Relaxed point defects in S9Al5Ag3 (Cc)

Each is one defect in a periodic cell, named by the atoms that it adds and removes. Nearby atoms may have rearranged, and its site needn't be the most stable one. Unless it was free, the lattice is the bulk crystal's, which may come from another functional.

P in place of one S atom (Ag12Al20PS35, charge -1), relaxed in r2SCAN+rVV10:
68
Lattice="0 -11.3483 0 -1.4426 -5.6742 -9.9599 12.6305 0 0.0071" pbc="T T T"
S 4.847 -11.393 -9.954
S 11.169 -5.698 -9.95
P 5.255 -7.598 -9.808
Ag 2.863 -7.513 -9.771
Ag 9.006 -13.176 -9.673
Al 2.457 -11.376 -9.451
Ag 8.833 -9.373 -9.498
Al 8.726 -5.694 -9.467
Ag 2.595 -15.07 -9.434
S 2.057 -9.521 -8.261
S 8.374 -15.195 -8.243
S 1.777 -13.071 -8.185
S 8.144 -7.389 -8.164
S 8.148 -11.374 -8.089
S 1.824 -5.742 -8.112
Ag 5.856 -15.252 -7.838
Al 5.908 -11.267 -7.816
Ag -0.424 -9.583 -7.81
Al -0.387 -5.584 -7.792
S 11.615 -15.035 -6.847
S 5.307 -9.385 -6.834
S 5.202 -13.069 -6.708
S 11.543 -7.395 -6.697
Al 3.006 -13.271 -6.358
S 11.639 -11.559 -6.447
S 5.346 -5.873 -6.445
Al 3.157 -9.418 -6.338
Al 9.349 -7.587 -6.333
Al 9.466 -3.731 -6.314
Al 9.41 -11.309 -6.184
Al 3.113 -5.644 -6.228
S 2.553 -7.595 -5.161
S 8.837 -13.263 -5.144
S 9.032 -9.397 -5.062
S 2.707 -3.739 -5.092
S 2.422 -11.321 -4.979
S 8.752 -5.634 -4.985
Ag 6.569 -9.605 -4.704
Ag 0.255 -3.909 -4.709
Ag 6.41 -13.343 -4.486
Al 0.011 -11.321 -4.474
Ag 0.149 -7.692 -4.51
Al 6.317 -5.614 -4.455
S -0.371 -13.185 -3.301
S 5.985 -7.503 -3.313
S 11.993 -9.632 -3.187
S 5.654 -3.948 -3.179
S 5.714 -11.325 -3.101
S 12.045 -5.678 -3.111
Al 3.503 -11.423 -2.795
Ag 3.523 -7.464 -2.794
Al 9.809 -5.731 -2.812
Ag 9.79 -1.759 -2.745
S 9.193 -7.615 -1.86
S 9.07 -3.944 -1.753
S 2.842 -1.946 -1.839
S 2.776 -9.613 -1.708
S 9.226 -11.06 -1.493
S 2.894 -5.466 -1.479
Al 0.582 -9.425 -1.36
Al 7.035 -7.568 -1.348
Al 6.86 -3.608 -1.322
Al 0.698 -1.918 -1.349
Al 0.677 -5.71 -1.213
Al 6.985 -11.451 -1.15
S 6.411 -9.388 -0.225
S 0.072 -3.746 -0.196
S 0.279 -7.619 -0.083

P in place of one S atom (Ag12Al20PS35, charge +1), relaxed in r2SCAN+rVV10:
68
Lattice="0 -11.3483 0 -1.4426 -5.6742 -9.9599 12.6305 0 0.0071" pbc="T T T"
S 4.854 -11.366 -9.923
S 5.238 -7.592 -9.906
Ag 2.761 -7.512 -9.695
Ag 8.995 -13.212 -9.568
Ag 2.568 -15.019 -9.506
Al 2.417 -11.414 -9.496
Ag 8.872 -9.523 -9.45
Al 8.951 -5.591 -9.456
S 2.074 -9.544 -8.317
S 8.314 -15.26 -8.163
S 1.75 -13.076 -8.192
S 1.859 -5.679 -8.15
S 8.108 -11.373 -8.005
S 9.165 -7.431 -8.01
Ag -0.386 -9.54 -7.86
Al -0.357 -5.435 -7.931
Ag 5.782 -15.29 -7.736
Al 5.872 -11.245 -7.735
P 11.268 -7.426 -7.227
S 11.628 -14.947 -6.894
S 5.257 -9.326 -6.823
S 5.176 -13.07 -6.679
S 11.625 -11.522 -6.491
Al 2.974 -13.276 -6.357
S 5.296 -5.934 -6.38
Al 3.088 -9.398 -6.343
Al 9.505 -3.717 -6.296
Al 3.049 -5.635 -6.2
Al 9.417 -11.322 -6.133
Al 9.459 -7.617 -5.699
S 2.244 -7.583 -5.254
S 8.841 -13.28 -5.117
S 2.688 -3.733 -5.066
S 2.428 -11.308 -5
Ag -0.36 -7.677 -4.94
S 8.715 -5.588 -4.852
S 8.913 -9.548 -4.826
Ag 0.226 -3.944 -4.751
Ag 6.415 -9.597 -4.66
Ag 6.428 -13.388 -4.506
Al 0.023 -11.302 -4.529
Al 6.225 -5.618 -4.376
S -0.324 -13.172 -3.359
S 12.011 -9.573 -3.291
S 5.925 -7.503 -3.242
S 12.003 -5.723 -3.196
S 5.641 -3.913 -3.1
S 5.762 -11.39 -3.048
Ag 3.403 -7.453 -3.022
Al 3.522 -11.411 -2.817
Ag 9.869 -1.737 -2.809
Al 9.808 -5.662 -2.698
S 2.91 -1.948 -1.862
S 2.819 -9.573 -1.78
S 9.181 -7.566 -1.787
S 9.084 -3.847 -1.65
Al 0.622 -9.335 -1.485
S 2.914 -5.5 -1.547
S 9.258 -11.174 -1.384
Al 0.752 -1.935 -1.423
Al 7.02 -7.576 -1.302
Al 0.695 -5.722 -1.308
Al 6.879 -3.711 -1.273
Al 7.016 -11.381 -1.134
S 0.089 -3.768 -0.303
S 6.429 -9.408 -0.152
S 0.066 -11.265 -0.144
S 0.251 -7.595 -0.15

P in place of one S atom (Ag12Al20PS35, atomic moments summing to 0.5 μB), relaxed in r2SCAN+rVV10:
68
Lattice="0 -11.3483 0 -1.4426 -5.6742 -9.9599 12.6305 0 0.0071" pbc="T T T"
S 4.868 -11.415 -9.954
Ag 9.022 -13.186 -9.688
Ag 2.676 -7.475 -9.577
Al 2.447 -11.393 -9.453
Ag 8.886 -9.393 -9.459
Al 8.756 -5.69 -9.475
Ag 2.59 -15.063 -9.449
S 8.382 -15.202 -8.251
S 1.785 -13.08 -8.175
S 2.05 -9.56 -8.225
S 8.047 -7.392 -8.235
S 8.161 -11.394 -8.092
S 1.799 -5.673 -8.049
Ag 5.879 -15.252 -7.807
Al 5.93 -11.279 -7.798
Ag -0.442 -9.577 -7.8
Al -0.426 -5.567 -7.782
S 5.315 -9.365 -6.883
S 11.608 -15.014 -6.84
S 5.204 -13.071 -6.701
S 11.46 -7.388 -6.741
S 11.655 -11.562 -6.439
Al 9.262 -7.598 -6.378
S 5.327 -5.881 -6.449
Al 3.009 -13.277 -6.341
Al 3.174 -9.417 -6.317
Al 9.463 -3.727 -6.314
Al 9.427 -11.313 -6.188
Al 3.104 -5.629 -6.17
S 2.531 -7.599 -5.155
S 8.845 -13.26 -5.14
S 9.012 -9.397 -5.084
S 2.448 -11.316 -4.967
S 8.739 -5.643 -4.997
S 2.722 -3.721 -5.04
Ag 6.552 -9.607 -4.726
Ag 0.259 -3.914 -4.718
Ag 0.102 -7.701 -4.575
Ag 6.429 -13.37 -4.503
Al 0.024 -11.307 -4.469
Al 6.321 -5.635 -4.467
S -0.307 -13.181 -3.295
S 5.978 -7.516 -3.315
S 11.986 -9.621 -3.19
S 5.672 -3.965 -3.174
S 5.729 -11.344 -3.106
S 12.065 -5.689 -3.128
Al 3.509 -11.414 -2.792
Ag 3.516 -7.461 -2.795
Al 9.835 -5.753 -2.832
Ag 9.851 -1.776 -2.785
S 9.205 -7.627 -1.872
S 2.908 -1.942 -1.791
S 2.778 -9.612 -1.708
S 9.129 -3.951 -1.74
S 9.256 -11.093 -1.511
S 2.909 -5.456 -1.482
Al 0.58 -9.411 -1.368
Al 7.052 -7.579 -1.367
Al 6.933 -3.778 -1.356
Al 0.74 -1.919 -1.336
Al 7.035 -11.326 -1.211
Al 0.689 -5.714 -1.222
S 6.421 -9.372 -0.197
S 0.099 -3.746 -0.199
S 0.295 -7.613 -0.081
P 6.462 -1.91 -0.077
S 12.619 -0.023 0.006

P in place of one S atom (Ag12Al20PS35, charge +3), loosely relaxed in r2SCAN+rVV10:
68
Lattice="0 -11.3483 0 -1.4426 -5.6742 -9.9599 12.6305 0 0.0071" pbc="T T T"
S 4.87 -11.374 -9.925
Ag 9.042 -13.054 -9.661
Ag 2.76 -7.539 -9.674
Ag 2.38 -15.137 -9.581
Al 2.473 -11.441 -9.469
Ag 8.871 -9.369 -9.495
Al 8.79 -5.499 -9.533
Al -0.013 -15.752 -8.457
S 8.146 -7.263 -8.352
S 2.068 -9.577 -8.268
S 8.396 -15.067 -8.232
S 1.8 -13.139 -8.171
S 8.184 -11.301 -8.053
S 1.77 -5.764 -8.108
Ag 5.886 -15.228 -7.828
Al 5.93 -11.246 -7.77
Ag -0.357 -9.54 -7.71
S 5.346 -9.285 -6.911
S 5.238 -13.05 -6.688
S -0.914 -11.741 -6.536
S 11.503 -4.446 -6.549
Al 9.062 -7.059 -6.403
S 5.353 -5.852 -6.445
Al 3.051 -13.284 -6.328
Al 3.192 -9.412 -6.346
Al 3.124 -5.569 -6.269
Al 9.457 -3.631 -6.293
Al 9.512 -11.431 -6.232
P 10.971 -8.273 -6.145
S 9.278 -9.241 -5.356
S 2.506 -7.555 -5.247
S 2.725 -3.732 -5.063
S 8.882 -13.216 -5.049
S 2.461 -11.34 -5.001
S 8.619 -5.435 -4.872
Ag 5.991 -9.584 -4.601
Ag 0.142 -7.704 -4.626
Ag 0.322 -3.926 -4.56
Ag 6.458 -13.46 -4.515
Al 0.069 -11.456 -4.53
Al 6.207 -5.53 -4.414
S 11.938 -9.704 -3.355
S 6.041 -7.46 -3.297
S -0.348 -1.88 -3.231
S 5.765 -11.442 -3.075
S 5.548 -3.901 -3.084
S 12.061 -5.786 -3.009
Ag 3.556 -7.442 -2.936
Al 3.532 -11.488 -2.823
Al 9.805 -5.729 -2.724
Ag 9.847 -1.72 -2.647
S 2.76 -9.607 -1.88
S 9.196 -7.633 -1.818
S 2.905 -2 -1.829
S 9.063 -3.907 -1.706
Al 0.549 -9.513 -1.555
S 9.186 -10.993 -1.525
S 2.892 -5.546 -1.472
Al 7.029 -7.592 -1.301
Al 6.864 -3.705 -1.318
Al 0.775 -1.951 -1.3
Al 6.992 -11.351 -1.149
Al 0.715 -5.795 -1.096
S 6.303 -9.396 -0.164
S 0.043 -11.285 -0.071
S 0.128 -3.775 -0.084
S 0.315 -7.854 -0.043
S 6.654 -1.911 0

P in place of one S atom (Ag12Al20PS35, charge +2, atomic moments summing to 0.7 μB), relaxed in r2SCAN+rVV10:
68
Lattice="0 -11.3483 0 -1.4426 -5.6742 -9.9599 12.6305 0 0.0071" pbc="T T T"
S 4.854 -11.375 -9.922
S 5.25 -7.6 -9.901
Ag 2.772 -7.524 -9.71
Ag 2.575 -14.985 -9.516
Ag 8.975 -13.192 -9.535
Al 2.433 -11.431 -9.495
Ag 8.866 -9.527 -9.463
Al 8.964 -5.578 -9.494
S 2.085 -9.549 -8.321
S 8.319 -15.279 -8.172
S 1.738 -13.073 -8.179
S 1.899 -5.68 -8.177
S 8.103 -11.346 -8.006
S 9.221 -7.432 -7.98
Al -0.301 -5.453 -7.998
Ag -0.374 -9.569 -7.925
Ag 5.788 -15.301 -7.723
Al 5.852 -11.243 -7.735
P 11.278 -7.455 -7.24
S 11.633 -15.044 -6.853
S 5.252 -9.318 -6.827
S 5.183 -13.074 -6.68
S 11.61 -11.471 -6.492
Al 2.982 -13.281 -6.356
S 5.298 -5.948 -6.376
Al 3.086 -9.388 -6.333
Al 9.495 -3.761 -6.294
Al 3.055 -5.639 -6.201
Al 9.388 -11.345 -6.121
Al 9.426 -7.665 -5.657
S 2.207 -7.575 -5.261
S 8.848 -13.312 -5.131
S 2.704 -3.738 -5.064
S 2.436 -11.301 -4.998
Ag -0.417 -7.606 -4.953
S 8.895 -9.588 -4.788
S 8.715 -5.62 -4.841
Ag 6.388 -9.581 -4.657
Ag 0.258 -3.91 -4.709
Ag 6.428 -13.385 -4.501
Al 0.051 -11.276 -4.53
Al 6.202 -5.627 -4.365
S -0.343 -13.145 -3.372
S 12.026 -9.535 -3.313
S 5.908 -7.508 -3.226
S 12.007 -5.705 -3.179
S 5.637 -3.911 -3.1
S 5.768 -11.389 -3.049
Ag 3.381 -7.437 -3.03
Al 3.532 -11.4 -2.816
Ag 9.846 -1.744 -2.818
Al 9.798 -5.68 -2.686
S 2.918 -1.948 -1.874
S 2.819 -9.561 -1.778
S 9.187 -7.586 -1.777
S 9.08 -3.856 -1.658
Al 0.628 -9.296 -1.497
S 2.907 -5.486 -1.535
Al 0.766 -1.897 -1.456
S 9.257 -11.176 -1.402
Al 7.021 -7.59 -1.296
Al 0.7 -5.728 -1.289
Al 6.871 -3.716 -1.272
Al 7.011 -11.386 -1.13
S 0.076 -3.724 -0.301
S 0.077 -11.255 -0.167
S 6.435 -9.416 -0.139
S 0.237 -7.586 -0.124
